Relaxed crystal structures

LaAu5 (P6/mmm), relaxed in r2SCAN+rVV10:
{"group": "P6/mmm", "cell": {"a": 5.531, "c": 4.698}, "sites": [["La", "1a", 0, 0, 0], ["Au", "2c", "1/3", "2/3", 0], ["Au", "3g", 0.5, 0, 0.5]]}

LaAu5 (F-43m), relaxed in r2SCAN+rVV10:
{"group": "F-43m", "cell": {"a": 7.833}, "sites": [["La", "4a", 0, 0, 0], ["Au", "4c", 0.25, 0.25, 0.25], ["Au", "16e", 0.6243, 0.6243, 0.6243]]}

LaAu2 (I4/mmm), relaxed in r2SCAN+rVV10:
{"group": "I4/mmm", "cell": {"a": 3.87, "c": 9.383}, "sites": [["La", "2a", 0, 0, 0], ["Au", "4e", 0, 0, 0.3317]]}

LaAu4 (I4/mmm), relaxed in r2SCAN+rVV10:
{"group": "I4/mmm", "cell": {"a": 6.61, "c": 4.885}, "sites": [["La", "2a", 0, 0, 0], ["Au", "8j", 0.2013, 0.5, 0]]}

LuAu4 (I4/m), no spin, relaxed in r2SCAN+rVV10:
{"group": "I4/m", "cell": {"a": 6.665, "c": 4.099}, "sites": [["Lu", "2a", 0, 0, 0], ["Au", "8h", 0.1997, 0.3986, 0]]}

LaAuSb (P63/mmc), relaxed in r2SCAN+rVV10:
{"group": "P6_3/mmc", "cell": {"a": 4.61, "c": 8.65}, "sites": [["La", "2a", 0, 0, 0], ["Au", "2d", "1/3", "2/3", 0.75], ["Sb", "2c", "1/3", "2/3", 0.25]]}

LaAu3 (Pmmn), relaxed in r2SCAN+rVV10:
{"group": "Pmmn", "origin": 1, "cell": {"a": 6.688, "b": 5.252, "c": 5.011}, "sites": [["La", "2a", 0, 0, 0.6586], ["Au", "2b", 0, 0.5, 0.3265], ["Au", "4f", 0.2772, 0, 0.1591]]}

LaAu3 (P63/mmc), relaxed in r2SCAN+rVV10:
{"group": "P6_3/mmc", "cell": {"a": 6.586, "c": 4.719}, "sites": [["La", "2c", "1/3", "2/3", 0.25], ["Au", "6h", 0.8496, 0.6992, 0.25]]}
